Relaxed crystal structures

U2Be (P6/mmm), relaxed in r2SCAN:
{"group": "P6/mmm", "cell": {"a": 4.548, "c": 2.641}, "sites": [["Be", "1a", 0, 0, 0], ["U", "2d", "1/3", "2/3", 0.5]]}

LiU6Be2 (P6/mmm), relaxed in r2SCAN:
{"group": "P6/mmm", "cell": {"a": 7.922, "c": 2.642}, "sites": [["Li", "1a", 0, 0, 0], ["Be", "2c", "1/3", "2/3", 0], ["U", "6k", 0.3325, 0, 0.5]]}

U6Be2Al (P6/mmm), relaxed in r2SCAN:
{"group": "P6/mmm", "cell": {"a": 8, "c": 2.69}, "sites": [["Al", "1a", 0, 0, 0], ["Be", "2c", "1/3", "2/3", 0], ["U", "6k", 0.3379, 0, 0.5]]}

U3Be2 (P6/mmm), relaxed in r2SCAN:
{"group": "P6/mmm", "cell": {"a": 4.602, "c": 8.342}, "sites": [["U", "2c", "1/3", "2/3", 0], ["U", "4h", "1/3", "2/3", 0.3211], ["Be", "2e", 0, 0, 0.1365], ["Be", "2e", 0, 0, 0.3838]]}

U2Ti (P6/mmm), relaxed in PBE:
{"group": "P6/mmm", "cell": {"a": 4.779, "c": 2.809}, "sites": [["Ti", "1a", 0, 0, 0], ["U", "2d", "1/3", "2/3", 0.5]]}
